Relaxed structures from a DFT study of Sc in place of Al paired with O in place of N at the 180° domain wall on (21-30) in wurtzite AlN

They can include metastable forms and reference structures, such as a clean host or a free molecule. Learned potentials proposed many of the starting structures, and made any amorphous part.

The defect with the wall at one place (Al107N107OSc, charge +1), relaxed in r2SCAN+rVV10:
216
Lattice="9.9454 0 0 0 8.2116 0 -0.0002 2.931 27.5021" pbc="T T T"
N 2.647 0.239 0.376
Al 4.561 0.25 0.38
N 7.619 0.238 0.375
Al 9.533 0.25 0.379
N 0.16 1.98 0.713
Al 2.075 1.968 0.716
N 5.133 1.981 0.714
Al 7.047 1.968 0.715
N 2.644 5.525 1.397
Al 4.563 5.527 1.402
N 7.616 5.525 1.396
Al 9.536 5.527 1.401
N 0.174 7.275 1.709
Al 2.06 7.27 1.698
N 5.147 7.276 1.71
Al 7.032 7.269 1.699
N 2.658 2.587 2.388
Al 4.547 2.585 2.38
N 7.63 2.587 2.388
Al 9.52 2.585 2.378
N 0.172 4.338 2.723
Al 2.063 4.343 2.715
N 5.145 4.338 2.727
Al 7.035 4.343 2.715
N 2.654 7.863 3.4
Al 4.55 7.865 3.399
N 7.626 7.863 3.4
Al 9.522 7.865 3.398
N 0.168 1.41 3.737
Al 2.065 1.409 3.734
N 5.14 1.411 3.74
Al 7.037 1.408 3.735
N 2.654 4.928 4.415
Al 4.55 4.928 4.412
N 7.626 4.927 4.416
Al 9.522 4.927 4.407
Al 2.066 6.687 4.744
Al 7.038 6.687 4.745
N 0.167 6.686 4.752
N 5.14 6.687 4.754
N 2.654 1.996 5.432
Al 4.551 1.995 5.424
N 7.626 1.995 5.433
Al 9.523 1.994 5.42
N 0.168 3.753 5.76
Al 2.065 3.755 5.757
N 5.139 3.754 5.77
Al 7.035 3.754 5.759
N 2.652 7.274 6.447
Al 4.55 7.274 6.438
N 7.626 7.272 6.45
Al 9.523 7.272 6.436
N 0.167 0.818 6.781
Al 2.064 0.821 6.774
N 5.138 0.822 6.787
Al 7.036 0.82 6.776
Al 9.518 4.34 7.435
N 2.654 4.343 7.457
Al 4.549 4.342 7.451
N 7.622 4.341 7.461
N 0.165 6.093 7.8
Al 2.064 6.099 7.787
N 5.137 6.101 7.803
Al 7.033 6.098 7.791
N 2.648 1.409 8.48
Al 4.546 1.409 8.468
N 7.624 1.406 8.48
Al 9.521 1.404 8.459
N 0.163 3.17 8.789
Al 2.061 3.17 8.794
N 5.136 3.168 8.816
Al 7.03 3.165 8.799
N 2.648 6.686 9.494
Al 4.547 6.689 9.482
N 7.623 6.682 9.501
Al 9.517 6.678 9.473
N 0.161 8.426 9.819
Al 2.06 8.444 9.818
N 5.135 8.447 9.834
Al 7.03 8.444 9.82
N 2.653 3.768 10.496
Al 4.545 3.762 10.492
N 7.613 3.752 10.509
Al 9.508 3.751 10.456
Al 2.064 5.517 10.834
Al 7.03 5.51 10.841
N 0.158 5.505 10.877
N 5.135 5.519 10.856
N 2.654 9.03 11.524
Al 4.547 9.03 11.518
N 7.613 9.034 11.529
Al 9.51 9.027 11.485
N 0.196 2.549 11.743
Al 2.078 2.576 11.813
Al 6.998 2.581 11.847
N 5.099 2.588 11.868
N 2.635 6.121 12.537
Al 4.54 6.119 12.527
Al 9.503 6.194 12.496
N 7.632 6.09 12.562
N 0.156 7.897 12.893
Al 2.059 7.885 12.879
N 5.134 7.864 12.888
Al 7.025 7.866 12.882
N 2.563 3.196 13.563
Al 4.518 3.168 13.563
N 7.533 3.178 13.56
Sc 9.585 3.196 13.569
N 5.085 4.939 13.905
Al 6.973 4.935 13.908
Al 2.16 4.988 13.917
O 0.246 5.154 13.946
N 2.659 8.439 14.579
Al 4.542 8.446 14.59
N 7.619 8.45 14.579
Al 9.503 8.444 14.614
Al 2.103 1.97 14.932
N 5.078 1.994 14.903
Al 7.002 1.98 14.893
N 0.192 1.918 14.994
N 2.628 5.541 15.601
N 7.639 5.527 15.555
Al 4.551 5.554 15.599
Al 9.525 5.603 15.658
N 0.165 7.291 15.941
Al 2.079 7.284 15.938
N 5.133 7.277 15.921
Al 7.04 7.266 15.918
Al 0.289 2.58 16.736
N 2.199 2.591 16.694
Al 5.215 2.598 16.692
N 7.134 2.577 16.662
Al 2.755 4.32 17.042
N 4.666 4.339 17.012
Al 7.712 4.3 17.012
N 9.645 4.324 16.991
Al 0.265 7.888 17.734
N 2.182 7.879 17.703
Al 5.237 7.875 17.716
N 7.158 7.866 17.686
Al 2.775 9.618 18.032
N 4.655 9.622 18.016
Al 7.729 9.616 18.01
N 9.617 9.626 18.036
Al 0.277 4.935 18.697
N 2.164 4.939 18.692
Al 5.253 4.935 18.694
N 7.145 4.931 18.673
Al 2.763 6.694 19.037
N 4.654 6.686 19.026
Al 7.733 6.689 19.027
N 9.624 6.684 19.026
Al 0.273 10.214 19.734
N 2.169 10.213 19.709
Al 5.249 10.213 19.72
N 7.142 10.21 19.698
N 4.657 3.761 20.036
Al 7.73 3.755 20.047
N 9.627 3.762 20.036
Al 2.76 3.759 20.055
Al 0.272 7.274 20.734
N 2.168 7.277 20.72
Al 5.245 7.276 20.731
N 7.141 7.273 20.713
Al 2.757 9.035 21.069
N 4.655 9.035 21.055
Al 7.728 9.034 21.062
N 9.626 9.032 21.061
Al 0.27 4.345 21.742
N 2.166 4.345 21.733
Al 5.243 4.344 21.741
N 7.14 4.344 21.727
Al 2.756 6.103 22.081
N 4.653 6.101 22.07
Al 7.728 6.102 22.077
N 9.625 6.101 22.071
N 7.139 9.621 22.747
Al 0.268 9.62 22.762
N 2.166 9.622 22.752
Al 5.241 9.621 22.759
Al 2.757 3.17 23.09
N 4.653 3.17 23.083
Al 7.729 3.169 23.087
N 9.625 3.17 23.083
Al 0.269 6.688 23.769
N 2.166 6.686 23.764
Al 5.242 6.688 23.768
N 7.139 6.686 23.762
Al 2.757 8.443 24.105
N 4.653 8.445 24.103
Al 7.729 8.443 24.102
N 9.625 8.444 24.104
Al 0.271 3.754 24.785
N 2.161 3.759 24.776
Al 5.244 3.754 24.785
N 7.134 3.759 24.773
Al 2.759 5.511 25.123
N 4.649 5.51 25.114
Al 7.731 5.511 25.122
N 9.621 5.509 25.114
Al 0.274 9.039 25.804
N 2.159 9.033 25.793
Al 5.246 9.039 25.804
N 7.132 9.033 25.791
Al 2.743 10.782 26.1
N 4.663 10.784 26.105
Al 7.715 10.781 26.099
N 9.635 10.784 26.104
Al 0.259 6.128 26.786
N 2.174 6.116 26.788
Al 5.232 6.128 26.787
N 7.146 6.116 26.787
Al 2.745 7.847 27.122
Al 7.717 7.847 27.121
N 4.66 7.858 27.126
N 9.631 7.858 27.126

The defect with the wall at one place (Al107N107OSc, charge +1), relaxed in r2SCAN+rVV10:
216
Lattice="9.9454 0 0 0 8.2116 0 -0.0002 2.931 27.5021" pbc="T T T"
N 2.647 0.239 0.375
N 7.619 0.239 0.375
Al 4.561 0.25 0.38
Al 9.533 0.25 0.38
N 0.16 1.981 0.713
Al 2.075 1.969 0.715
N 5.132 1.981 0.714
Al 7.047 1.969 0.715
N 2.644 5.526 1.396
Al 4.563 5.528 1.402
N 7.616 5.525 1.397
Al 9.536 5.528 1.401
N 0.174 7.276 1.709
Al 2.06 7.27 1.698
N 5.147 7.276 1.71
Al 7.032 7.27 1.699
N 2.658 2.588 2.387
Al 4.547 2.586 2.38
N 7.63 2.588 2.388
Al 9.52 2.586 2.378
N 0.172 4.338 2.723
Al 2.063 4.344 2.715
N 5.145 4.339 2.727
Al 7.035 4.343 2.716
N 2.654 7.864 3.4
Al 4.55 7.866 3.4
N 7.626 7.863 3.401
Al 9.522 7.865 3.398
N 0.168 1.411 3.737
Al 2.065 1.409 3.734
N 5.14 1.412 3.74
Al 7.037 1.409 3.735
N 2.655 4.929 4.415
Al 4.55 4.928 4.413
N 7.626 4.928 4.417
Al 9.522 4.928 4.408
Al 2.066 6.688 4.744
Al 7.039 6.688 4.746
N 0.167 6.686 4.753
N 5.14 6.688 4.754
N 2.654 1.996 5.432
Al 4.551 1.996 5.424
N 7.626 1.996 5.433
Al 9.524 1.995 5.42
N 0.168 3.753 5.761
Al 2.065 3.755 5.757
N 5.14 3.755 5.77
Al 7.036 3.755 5.76
N 2.653 7.275 6.447
Al 4.551 7.275 6.439
Al 9.523 7.273 6.437
N 7.626 7.273 6.45
N 0.167 0.819 6.781
Al 2.064 0.822 6.774
N 5.139 0.822 6.787
Al 7.036 0.821 6.776
Al 9.519 4.34 7.435
N 2.654 4.343 7.458
Al 4.55 4.342 7.451
N 7.623 4.341 7.462
N 0.166 6.093 7.801
Al 2.065 6.099 7.787
N 5.138 6.101 7.804
Al 7.034 6.099 7.792
N 2.649 1.41 8.479
Al 4.547 1.41 8.468
N 7.625 1.407 8.48
Al 9.522 1.405 8.459
N 0.164 3.171 8.79
Al 2.062 3.171 8.795
N 5.137 3.169 8.817
Al 7.031 3.166 8.801
N 2.649 6.686 9.495
Al 4.548 6.689 9.483
N 7.624 6.682 9.503
Al 9.518 6.678 9.475
N 0.163 8.426 9.818
Al 2.061 8.444 9.816
N 5.136 8.447 9.832
Al 7.031 8.445 9.819
N 2.655 3.769 10.498
Al 4.547 3.763 10.494
N 7.614 3.752 10.512
Al 9.508 3.752 10.456
Al 2.064 5.518 10.835
Al 7.031 5.512 10.844
N 0.159 5.506 10.879
N 5.136 5.521 10.858
N 2.656 9.03 11.521
Al 4.548 9.029 11.515
N 7.614 9.035 11.528
Al 9.51 9.026 11.482
N 0.198 2.548 11.741
Al 2.081 2.576 11.815
N 5.1 2.586 11.868
Al 7.001 2.58 11.853
N 2.636 6.123 12.539
Al 4.542 6.119 12.531
Al 9.507 6.192 12.504
N 7.634 6.094 12.566
N 0.159 7.9 12.891
Al 2.062 7.89 12.878
N 5.137 7.866 12.885
Al 7.027 7.872 12.883
N 2.555 3.188 13.567
Al 4.522 3.167 13.56
N 7.538 3.175 13.565
Sc 9.596 3.191 13.565
N 5.08 4.939 13.907
Al 6.973 4.933 13.901
Al 2.163 4.986 13.914
O 0.242 5.152 13.948
N 2.66 8.445 14.577
Al 4.547 8.441 14.585
Al 9.509 8.435 14.612
N 7.62 8.455 14.58
N 5.108 1.995 14.919
Al 7.001 1.992 14.937
N 0.207 1.916 15.028
Al 2.081 1.973 14.968
N 2.65 5.529 15.614
Al 4.541 5.531 15.629
N 7.64 5.509 15.578
Al 9.499 5.577 15.698
N 0.16 7.276 15.935
Al 2.081 7.284 15.927
N 5.128 7.27 15.914
Al 7.039 7.27 15.911
N 2.659 2.606 16.612
Al 4.566 2.613 16.611
N 7.612 2.591 16.597
Al 9.526 2.591 16.645
N 0.165 4.336 16.912
Al 2.085 4.329 16.948
N 5.137 4.347 16.933
Al 7.045 4.323 16.938
Al 0.266 7.89 17.723
N 2.178 7.874 17.694
Al 5.235 7.875 17.706
N 7.15 7.856 17.683
N 4.672 9.608 18.031
Al 2.759 9.6 18.053
Al 7.706 9.588 18.051
N 9.62 9.606 18.06
Al 0.261 4.942 18.731
N 2.175 4.941 18.707
Al 5.237 4.943 18.728
N 7.158 4.936 18.702
Al 2.763 6.687 19.029
N 4.648 6.689 19.022
Al 7.735 6.683 19.026
N 9.622 6.688 19.022
Al 0.274 10.211 19.726
N 2.165 10.215 19.708
Al 5.246 10.213 19.714
N 7.133 10.213 19.709
Al 2.759 3.76 20.046
N 4.65 3.755 20.038
Al 7.731 3.757 20.044
N 9.623 3.755 20.038
Al 0.271 7.279 20.732
N 2.167 7.278 20.713
Al 5.244 7.28 20.729
N 7.141 7.277 20.711
Al 2.756 9.035 21.069
N 4.652 9.037 21.056
Al 7.728 9.034 21.069
N 9.625 9.035 21.063
Al 0.27 4.343 21.744
N 2.166 4.343 21.73
Al 5.243 4.343 21.743
N 7.139 4.342 21.729
Al 2.754 6.103 22.076
N 4.653 6.102 22.066
Al 7.726 6.101 22.074
N 9.624 6.101 22.067
Al 0.268 9.621 22.762
N 2.166 9.623 22.752
Al 5.24 9.622 22.759
N 7.138 9.622 22.751
Al 2.756 3.171 23.089
N 4.652 3.17 23.084
Al 7.728 3.17 23.088
N 9.624 3.17 23.084
Al 0.268 6.688 23.767
N 2.166 6.686 23.761
Al 5.241 6.688 23.766
N 7.138 6.686 23.76
Al 2.756 8.443 24.104
N 4.652 8.445 24.102
Al 7.729 8.443 24.104
N 9.625 8.444 24.104
Al 0.27 3.755 24.786
N 2.161 3.76 24.775
Al 5.243 3.755 24.786
N 7.134 3.759 24.774
Al 2.758 5.512 25.122
N 4.648 5.51 25.113
Al 7.731 5.512 25.121
N 9.621 5.51 25.113
Al 0.273 9.039 25.804
N 2.159 9.033 25.793
Al 5.246 9.039 25.803
N 7.131 9.033 25.792
Al 2.743 10.782 26.1
N 4.662 10.784 26.105
Al 7.715 10.782 26.099
N 9.635 10.784 26.104
Al 0.259 6.129 26.785
N 2.173 6.117 26.787
Al 5.231 6.129 26.786
N 7.146 6.116 26.787
Al 2.745 7.847 27.122
Al 7.717 7.847 27.122
N 4.659 7.859 27.126
N 9.631 7.858 27.126
